Relaxed structures: Fd-3m YIr2(110) on F-43m InP(110)

2 cells of YIr2(110) on 3 of InP(110), with [001] along [1-1-2]; the film is strained by −4.1% and −4.1% in the plane and +3.9% along its normal. The learned potential PET-MAD placed the film on the substrate, for up to three pairs of terminations. DFT then relaxed up to 6 Å on each side of the interface, with the rest of the substrate held and the rest of the film rigid, and the same atoms of each slab alone.

The interface (33 In, 40 Ir, 33 P and 20 Y atoms), relaxed in r2SCAN+rVV10:
126
Lattice="4.162 5.886 0 -8.3241 5.886 0 0 0 48" pbc="T T F"
P -2.083 4.235 6.655
P 2.079 4.235 6.655
P -2.083 10.121 6.655
In -4.165 5.468 7.316
In -0.003 5.468 7.316
In -4.165 11.354 7.316
In -2.078 2.93 8.875
In -6.24 8.816 8.875
In -2.078 8.816 8.875
P 0.002 1.466 8.975
P -4.16 7.352 8.975
P 0.002 7.352 8.975
P -2.08 4.383 11.009
P 2.082 4.383 11.009
P -2.08 10.269 11.009
In -4.16 5.865 11.069
In 0.002 5.865 11.069
In -4.16 11.752 11.069
P 0 1.472 13.115
In -2.081 2.943 13.115
In 2.081 2.943 13.115
P -4.162 7.357 13.115
P 0 7.357 13.115
In -2.081 8.829 13.115
In 0 0 15.196
P -6.243 4.414 15.196
P -2.081 4.415 15.196
P 2.081 4.415 15.196
In -4.162 5.886 15.196
In 0 5.886 15.196
P 0 1.472 17.277
In -2.081 2.943 17.277
In 2.081 2.943 17.277
P -4.162 7.357 17.277
P 0 7.357 17.277
In -2.081 8.829 17.277
In 0 0 19.358
P -6.243 4.414 19.358
P -2.081 4.415 19.358
P 2.081 4.415 19.358
In -4.162 5.886 19.358
In 0 5.886 19.358
P 0 1.472 21.439
In -2.081 2.943 21.439
In 2.081 2.943 21.439
P -4.162 7.357 21.439
P 0 7.357 21.439
In -2.081 8.829 21.439
In -4.292 5.794 23.441
In 0.027 5.786 23.411
P -2.139 4.444 23.515
P 2.175 4.458 23.495
In 0.045 0.092 23.592
P -2.176 10.173 23.619
P 0.065 1.89 25.465
P 0.117 7.229 25.455
In -2.149 8.416 25.535
P -4.367 7.122 25.587
In -2.193 3.121 25.718
In -6.03 9.098 25.717
In 0.124 5.788 27.545
In 0.016 1.24 27.843
In -4.886 5.794 27.752
P -5.157 10.357 27.878
P -2.022 8.727 28.055
P -2.287 4.082 28.303
Ir 0.225 8.313 28.657
Ir -2.45 6.592 28.879
Ir 1.276 3.769 29.004
Ir -3.047 10.663 28.952
Ir -1.081 2.781 29.838
Y -4.586 8.546 30.148
Ir -7.219 7.256 30.312
Ir -5.052 5.831 30.406
Y 2.727 5.847 30.393
Ir -3.01 4.317 30.573
Y -0.43 5.689 30.565
Y -1.433 8.834 30.725
Ir 1.047 3.467 31.785
Ir -2.873 2.144 31.872
Ir -7.117 5.14 31.85
Ir -3.014 6.467 31.914
Ir -5.114 10.144 32.942
Y -5.586 7.287 33.125
Ir -0.884 7.271 33.141
Y -0.391 1.325 33.167
Y -1.424 4.284 33.236
Ir 1.161 5.753 33.205
Ir -3.039 8.729 33.245
Y -4.548 4.337 33.279
Ir 1.175 3.566 34.568
Ir -2.987 6.509 34.568
Ir 1.178 7.981 34.567
Ir -2.984 10.924 34.567
Y -0.39 5.768 35.949
Y 2.742 5.783 35.949
Y -4.553 8.711 35.949
Y -1.42 8.726 35.949
Ir -0.904 2.833 35.95
Ir -2.989 4.301 35.951
Ir -5.066 5.776 35.95
Ir -7.151 7.244 35.951
Ir 1.191 3.585 37.322
Ir -2.971 6.528 37.322
Ir 1.164 7.96 37.324
Ir -2.998 10.903 37.324
Y -0.39 1.347 38.632
Y -4.552 4.29 38.632
Y -1.416 4.311 38.626
Y -5.578 7.255 38.626
Ir -0.902 7.242 38.744
Ir -5.064 10.185 38.744
Ir 1.181 5.773 38.751
Ir -2.981 8.716 38.751
Ir -2.972 2.109 40.108
Ir 1.167 3.548 40.108
Ir -7.134 5.052 40.108
Ir -2.995 6.491 40.108
Ir -0.9 2.823 41.385
Ir -2.977 4.298 41.388
Y -0.467 5.649 41.372
Ir -5.062 5.766 41.385
Y 2.833 5.899 41.389
Ir -7.139 7.242 41.388
Y -4.629 8.592 41.372
Y -1.329 8.841 41.389

The strained slab of Fd-3m YIr2(110) alone (40 Ir and 20 Y atoms), relaxed in r2SCAN+rVV10:
60
Lattice="4.162 5.886 0 -8.3241 5.886 0 0 0 25.6" pbc="T T F"
Ir 1.215 3.683 6.722
Ir -2.947 6.626 6.722
Ir 1.007 7.802 6.722
Ir -3.155 10.745 6.722
Ir -3.051 4.271 7.84
Y -0.498 5.674 7.78
Y 2.721 5.811 7.779
Ir -7.213 7.214 7.84
Y -4.66 8.617 7.78
Y -1.441 8.754 7.779
Ir -0.97 2.799 7.851
Ir -5.132 5.742 7.852
Ir 1.094 3.508 9.34
Ir -3.068 6.451 9.34
Ir 1.128 7.977 9.339
Ir -3.034 10.92 9.339
Y -0.459 1.317 10.624
Y -4.621 4.26 10.624
Y -1.483 4.283 10.625
Ir 1.11 5.742 10.624
Y -5.645 7.226 10.625
Ir -0.971 7.215 10.632
Ir -3.052 8.685 10.624
Ir -5.133 10.158 10.632
Ir 1.109 3.536 12.054
Ir -3.053 6.479 12.054
Ir 1.112 7.951 12.053
Ir -3.05 10.894 12.053
Ir -0.97 2.803 13.437
Ir -3.055 4.271 13.437
Ir -5.132 5.746 13.437
Y -0.457 5.738 13.435
Y 2.675 5.753 13.436
Ir -7.217 7.213 13.437
Y -4.619 8.681 13.435
Y -1.487 8.696 13.436
Ir 1.125 3.555 14.809
Ir -3.037 6.498 14.809
Ir 1.098 7.93 14.81
Ir -3.064 10.873 14.81
Y -0.457 1.317 16.118
Y -4.619 4.26 16.118
Y -1.482 4.281 16.113
Y -5.645 7.224 16.113
Ir 1.114 5.743 16.237
Ir -0.969 7.212 16.23
Ir -3.048 8.686 16.237
Ir -5.131 10.155 16.23
Ir 1.1 3.518 17.594
Ir -3.062 6.461 17.594
Ir 1.124 7.965 17.595
Ir -3.038 10.908 17.595
Ir -0.967 2.793 18.871
Ir -3.043 4.268 18.874
Y -0.533 5.619 18.859
Ir -5.129 5.736 18.871
Y 2.767 5.868 18.876
Ir -7.205 7.211 18.874
Y -4.695 8.562 18.859
Y -1.395 8.811 18.876

The interface (33 In, 40 Ir, 33 P and 20 Y atoms), relaxed in r2SCAN+rVV10:
126
Lattice="4.162 5.886 0 -8.3241 5.886 0 0 0 50.4" pbc="T T F"
P -2.083 4.235 7.381
P 2.079 4.235 7.381
P -2.083 10.121 7.381
In -4.165 5.468 8.042
In -0.003 5.468 8.042
In -4.165 11.354 8.042
In -2.078 2.93 9.601
In -6.24 8.816 9.601
In -2.078 8.816 9.601
P 0.002 1.466 9.701
P -4.16 7.352 9.701
P 0.002 7.352 9.701
P -2.08 4.383 11.735
P 2.082 4.383 11.735
P -2.08 10.269 11.735
In -4.16 5.865 11.795
In 0.002 5.865 11.795
In -4.16 11.752 11.795
P 0 1.472 13.841
In -2.081 2.943 13.841
In 2.081 2.943 13.841
P -4.162 7.357 13.841
P 0 7.357 13.841
In -2.081 8.829 13.841
In 0 0 15.922
P -6.243 4.414 15.922
P -2.081 4.415 15.922
P 2.081 4.415 15.922
In -4.162 5.886 15.922
In 0 5.886 15.922
P 0 1.472 18.003
In -2.081 2.943 18.003
In 2.081 2.943 18.003
P -4.162 7.357 18.003
P 0 7.357 18.003
In -2.081 8.829 18.003
In 0 0 20.084
P -6.243 4.414 20.084
P -2.081 4.415 20.084
P 2.081 4.415 20.084
In -4.162 5.886 20.084
In 0 5.886 20.084
P 0 1.472 22.165
In -2.081 2.943 22.165
In 2.081 2.943 22.165
P -4.162 7.357 22.165
P 0 7.357 22.165
In -2.081 8.829 22.165
In 0.012 5.803 24.139
In 4.123 5.859 24.231
P -2.102 10.301 24.227
P 2.088 4.331 24.277
P -2.097 4.405 24.286
In -4.163 5.921 24.301
P 0.139 7.404 26.062
P -0.081 1.504 26.301
In -6.179 8.661 26.328
In -1.985 8.831 26.366
In -2.038 3.225 26.601
P -4.095 7.214 26.572
In -0.23 5.785 27.917
In -5.113 5.096 27.981
In -0.165 0.199 28.446
P 1.991 4.272 28.422
P -3.477 2.671 29.009
Ir -2.239 4.625 29.165
Ir -6.49 8.068 29.546
P -2.471 9.088 29.949
Ir -6.574 5.533 30.352
Y -4.008 6.78 30.567
Ir -4.494 3.944 30.664
Y 0.075 3.907 30.737
Ir -2.356 2.404 30.926
Y -0.815 6.961 30.925
Y -4.968 9.968 30.944
Ir -0.291 1.027 31.055
Ir -2.446 4.664 32.23
Ir -6.485 7.551 32.242
Ir -2.384 9.198 32.306
Ir 1.821 6.24 32.382
Ir -2.412 6.923 33.441
Ir 1.747 3.926 33.516
Y -4.973 5.47 33.532
Ir -0.328 5.428 33.612
Y 0.202 8.401 33.626
Y -0.785 2.53 33.71
Ir -4.446 8.414 33.669
Y -3.929 11.315 33.694
Ir -2.419 4.694 34.952
Ir 1.755 6.117 35.038
Ir -6.547 7.611 34.969
Ir -2.37 9.093 35.055
Ir -0.297 1.014 36.397
Ir -2.382 2.482 36.398
Y 0.216 3.949 36.396
Ir -4.459 3.957 36.397
Ir -6.544 5.425 36.398
Y -3.946 6.892 36.396
Y -0.813 6.907 36.396
Y -4.975 9.85 36.396
Ir -2.37 4.7 37.744
Ir -6.532 7.643 37.744
Ir 1.775 6.147 37.762
Ir -2.387 9.091 37.762
Y -0.806 2.5 39.132
Y -4.968 5.443 39.132
Y 0.207 8.345 39.137
Y -3.955 11.288 39.137
Ir 1.788 3.96 39.183
Ir -0.289 5.428 39.18
Ir -2.374 6.903 39.183
Ir -4.451 8.371 39.18
Ir -2.385 4.676 40.439
Ir -6.547 7.619 40.439
Ir 1.767 6.131 40.594
Ir -2.395 9.074 40.594
Ir -0.288 1.034 41.782
Ir -2.347 2.49 41.786
Ir -4.45 3.977 41.782
Ir -6.509 5.433 41.786
Y 0.172 3.879 42.018
Y -3.99 6.822 42.018
Y -0.712 7.038 42.022
Y -4.874 9.981 42.022
Ir -2.249 4.859 43.062
Ir -6.411 7.802 43.062

The strained slab of Fd-3m YIr2(110) alone (40 Ir and 20 Y atoms), relaxed in r2SCAN+rVV10:
60
Lattice="4.162 5.886 0 -8.3241 5.886 0 0 0 26.88" pbc="T T F"
Ir -2.251 4.849 6.762
Ir -6.413 7.792 6.762
Y 0.139 3.814 7.803
Y -4.023 6.757 7.803
Y -0.763 6.952 7.907
Y -4.925 9.895 7.907
Ir -0.312 0.976 7.997
Ir -2.385 2.442 7.994
Ir -4.474 3.919 7.997
Ir -6.547 5.385 7.994
Ir 1.77 6.121 9.279
Ir -2.392 9.064 9.279
Ir -2.41 4.621 9.375
Ir -6.572 7.564 9.375
Y -0.816 2.463 10.691
Ir 1.76 3.904 10.657
Y -4.978 5.406 10.691
Ir -0.317 5.373 10.663
Ir -2.402 6.846 10.657
Ir -4.479 8.316 10.664
Y 0.194 8.306 10.69
Y -3.968 11.249 10.69
Ir 1.78 6.134 12.025
Ir -2.382 9.077 12.025
Ir -2.413 4.62 12.052
Ir -6.575 7.564 12.052
Ir -0.318 0.965 13.448
Ir -2.402 2.432 13.449
Ir -4.48 3.908 13.448
Y 0.196 3.9 13.447
Ir -6.564 5.375 13.449
Y -3.966 6.843 13.447
Y -0.834 6.858 13.447
Y -4.996 9.801 13.447
Ir -2.39 4.651 14.795
Ir 1.754 6.098 14.813
Ir -6.552 7.594 14.795
Ir -2.408 9.041 14.813
Y -0.826 2.45 16.183
Ir 1.767 3.91 16.234
Y -4.988 5.393 16.183
Ir -0.31 5.379 16.231
Ir -2.395 6.853 16.234
Ir -4.472 8.322 16.231
Y 0.186 8.295 16.188
Y -3.975 11.238 16.188
Ir -2.406 4.626 17.49
Ir -6.568 7.569 17.49
Ir 1.746 6.082 17.644
Ir -2.416 9.025 17.644
Ir -0.308 0.984 18.833
Ir -2.368 2.441 18.837
Ir -4.47 3.927 18.833
Ir -6.53 5.384 18.837
Y 0.152 3.83 19.069
Y -4.01 6.773 19.069
Y -0.733 6.989 19.073
Y -4.895 9.932 19.073
Ir -2.27 4.809 20.113
Ir -6.432 7.753 20.113

The interface (33 In, 40 Ir, 33 P and 20 Y atoms), relaxed in r2SCAN+rVV10:
126
Lattice="4.162 5.886 0 -8.3241 5.886 0 0 0 50.4" pbc="T T F"
P -2.083 4.235 7.508
P 2.079 4.235 7.508
P -2.083 10.121 7.508
In -4.165 5.468 8.169
In -0.003 5.468 8.169
In -4.165 11.354 8.169
In -2.078 2.93 9.728
In -6.24 8.816 9.728
In -2.078 8.816 9.728
P 0.002 1.466 9.828
P -4.16 7.352 9.828
P 0.002 7.352 9.828
P -2.08 4.383 11.862
P 2.082 4.383 11.862
In -4.16 5.865 11.922
In 0.002 5.865 11.922
P -2.08 10.269 11.862
In -4.16 11.752 11.922
P 0 1.472 13.968
In -2.081 2.943 13.968
In 2.081 2.943 13.968
P -4.162 7.357 13.968
P 0 7.357 13.968
In -2.081 8.829 13.968
In 0 0 16.049
P -6.243 4.414 16.049
P -2.081 4.415 16.049
P 2.081 4.415 16.049
In -4.162 5.886 16.049
In 0 5.886 16.049
P 0 1.472 18.13
In -2.081 2.943 18.13
In 2.081 2.943 18.13
P -4.162 7.357 18.13
P 0 7.357 18.13
In -2.081 8.829 18.13
In 0 0 20.211
P -6.243 4.414 20.211
P -2.081 4.415 20.211
P 2.081 4.415 20.211
In -4.162 5.886 20.211
In 0 5.886 20.211
P 0 1.472 22.292
In -2.081 2.943 22.292
In 2.081 2.943 22.292
P -4.162 7.357 22.292
P 0 7.357 22.292
In -2.081 8.829 22.292
P 2.033 4.334 24.39
P -2.094 4.391 24.367
P -6.221 4.493 24.377
In -4.117 5.945 24.41
In -0.019 5.862 24.355
In 4.109 5.859 24.362
In -2.108 2.772 26.323
P -0.189 7.443 26.392
P -4.101 7.487 26.451
P -0.071 1.262 26.592
In 1.969 2.888 26.612
In -2.138 9.24 26.666
In 3.056 5.157 27.971
In 0.212 5.838 28.31
P -2.008 4.171 28.421
In -2.914 6.529 28.471
P -2.24 10.223 29.27
P 1.756 2.983 29.698
Ir -4.381 9.705 30.145
Y -3.966 3.588 30.537
Ir 1.785 5.323 30.527
Y 0.172 0.684 30.612
Ir -2.409 8.092 30.627
Y -0.707 3.876 30.835
Ir -0.299 6.745 30.841
Y -4.973 6.794 30.782
Ir 1.91 3.112 32.098
Ir 1.8 7.343 32.102
Ir -2.435 10.271 32.065
Ir -2.333 6.063 32.155
Ir -6.529 6.696 33.286
Ir -0.238 2.32 33.374
Ir -2.363 3.752 33.369
Ir -4.461 5.192 33.351
Y 3.394 5.24 33.424
Y -3.926 8.178 33.49
Y -0.78 8.217 33.51
Y 0.261 5.221 33.557
Ir 1.824 3.013 34.827
Ir -2.379 5.943 34.808
Ir 1.835 7.447 34.794
Ir -2.348 10.417 34.811
Y 0.244 0.809 36.202
Y -3.918 3.752 36.202
Y -0.786 3.767 36.203
Ir 1.808 5.228 36.204
Y -4.948 6.71 36.203
Ir -0.27 6.703 36.204
Ir -2.354 8.171 36.204
Ir -4.432 9.646 36.204
Ir 1.809 3.022 37.583
Ir -2.353 5.965 37.583
Ir 1.813 7.437 37.581
Ir -2.35 10.38 37.581
Ir -0.268 2.287 38.989
Ir -2.351 3.757 38.997
Ir -4.43 5.23 38.989
Y 0.244 5.223 38.981
Y 3.376 5.238 38.98
Ir -6.513 6.7 38.997
Y -3.918 8.166 38.981
Y -0.786 8.181 38.98
Ir 1.828 3.042 40.295
Ir -2.334 5.985 40.295
Ir 1.796 7.413 40.291
Ir -2.366 10.356 40.291
Ir 1.815 5.228 41.749
Ir -0.263 6.699 41.729
Ir -2.347 8.171 41.749
Ir -4.425 9.642 41.729
Y 0.203 0.747 41.846
Y -3.959 3.69 41.846
Y -0.741 3.822 41.847
Y -4.903 6.765 41.847
Ir -2.251 1.684 42.91
Ir 1.722 2.886 42.909
Ir -6.413 4.627 42.91
Ir -2.44 5.829 42.909

The strained slab of Fd-3m YIr2(110) alone (40 Ir and 20 Y atoms), relaxed in r2SCAN+rVV10:
60
Lattice="4.162 5.886 0 -8.3241 5.886 0 0 0 25.6" pbc="T T F"
Y 0.141 0.694 6.74
Y -4.021 3.638 6.74
Y -0.731 3.875 6.74
Ir 1.786 5.228 6.741
Ir -0.296 6.699 6.736
Y -4.893 6.818 6.74
Ir -2.376 8.171 6.741
Ir -4.458 9.642 6.736
Ir 1.798 3.035 8.004
Ir -2.364 5.979 8.004
Ir 1.772 7.421 8.003
Ir -2.389 10.364 8.003
Ir -0.296 2.285 9.354
Ir -2.377 3.756 9.366
Ir -4.458 5.229 9.354
Ir -6.54 6.699 9.366
Y 0.213 5.213 9.477
Y 3.356 5.243 9.477
Y -3.949 8.156 9.477
Y -0.806 8.186 9.477
Ir 1.796 3.039 10.745
Ir -2.366 5.982 10.745
Ir 1.773 7.417 10.745
Ir -2.389 10.36 10.745
Y 0.216 0.809 12.168
Y -3.946 3.752 12.168
Y -0.813 3.767 12.169
Ir 1.78 5.227 12.171
Y -4.975 6.71 12.169
Ir -0.297 6.703 12.17
Ir -2.382 8.17 12.171
Ir -4.459 9.646 12.17
Ir 1.782 3.021 13.549
Ir -2.38 5.965 13.549
Ir 1.785 7.436 13.547
Ir -2.377 10.38 13.547
Y 0.217 5.222 14.947
Y 3.349 5.237 14.946
Y -3.945 8.165 14.947
Y -0.813 8.18 14.946
Ir -0.295 2.287 14.955
Ir -2.378 3.757 14.963
Ir -4.457 5.23 14.955
Ir -6.54 6.7 14.963
Ir 1.801 3.041 16.262
Ir -2.361 5.984 16.262
Ir 1.769 7.413 16.257
Ir -2.393 10.356 16.257
Ir 1.788 5.227 17.716
Ir -0.291 6.698 17.695
Ir -2.374 8.17 17.716
Ir -4.453 9.641 17.695
Y 0.176 0.747 17.812
Y -3.986 3.689 17.812
Y -0.768 3.821 17.813
Y -4.93 6.764 17.813
Ir -2.278 1.683 18.877
Ir 1.695 2.885 18.875
Ir -6.44 4.626 18.877
Ir -2.467 5.828 18.875
